Relaxed crystal structures

Tc3Rh (P63/mmc), relaxed in r2SCAN:
{"group": "P6_3/mmc", "cell": {"a": 5.471, "c": 4.331}, "sites": [["Rh", "2c", "1/3", "2/3", 0.25], ["Tc", "6h", 0.84, 0.68, 0.25]]}

CrRh (Pmma), relaxed in r2SCAN:
{"group": "Pmma", "cell": {"a": 4.297, "b": 2.736, "c": 4.591}, "sites": [["Rh", "2e", 0.25, 0, 0.3144], ["Cr", "2f", 0.25, 0.5, 0.8206]]}

VRu2Rh (Cmcm), relaxed in r2SCAN:
{"group": "Cmcm", "cell": {"a": 5.428, "b": 9.338, "c": 4.249}, "sites": [["V", "4c", 0, 0.3391, 0.25], ["Rh", "4c", 0, 0.8322, 0.25], ["Ru", "8g", 0.2592, 0.0804, 0.25]]}

VRu2Rh (Cmcm), no spin, relaxed in r2SCAN:
{"group": "Cmcm", "cell": {"a": 5.43, "b": 9.333, "c": 4.246}, "sites": [["V", "4c", 0, 0.3409, 0.25], ["Rh", "4c", 0, 0.8326, 0.25], ["Ru", "8g", 0.2596, 0.0807, 0.25]]}

Rh5Be3Zn2 (P4/mmm), relaxed in r2SCAN:
{"group": "P4/mmm", "cell": {"a": 2.817, "c": 14.723}, "sites": [["Be", "1a", 0, 0, 0], ["Be", "2g", 0, 0, 0.1843], ["Zn", "2g", 0, 0, 0.389], ["Rh", "2h", 0.5, 0.5, 0.0922], ["Rh", "2h", 0.5, 0.5, 0.2767], ["Rh", "1d", 0.5, 0.5, 0.5]]}

Tc3Rh (Pmmn), relaxed in r2SCAN:
{"group": "Pmmn", "origin": 2, "cell": {"a": 5.481, "b": 4.324, "c": 4.727}, "sites": [["Rh", "2a", 0.25, 0.25, 0.6685], ["Tc", "2b", 0.25, 0.75, 0.3216], ["Tc", "4f", 0.0039, 0.25, 0.1652]]}

Tc3Rh (Pmm2), relaxed in r2SCAN:
{"group": "Pmm2", "cell": {"a": 2.717, "b": 4.342, "c": 4.747}, "sites": [["Rh", "1a", 0, 0, 0], ["Tc", "1c", 0.5, 0, 0.5076], ["Tc", "1b", 0, 0.5, 0.3367], ["Tc", "1d", 0.5, 0.5, 0.8352]]}

VTc3Ru2Rh2 (Pmm2), relaxed in r2SCAN:
{"group": "Pmm2", "cell": {"a": 5.432, "b": 4.294, "c": 4.708}, "sites": [["Rh", "1a", 0, 0, 0.668], ["V", "1c", 0.5, 0, 0.676], ["Tc", "2e", 0.249, 0, 0.1639], ["Rh", "1d", 0.5, 0.5, 0.3378], ["Tc", "1b", 0, 0.5, 0.3294], ["Ru", "2f", 0.255, 0.5, 0.8382]]}
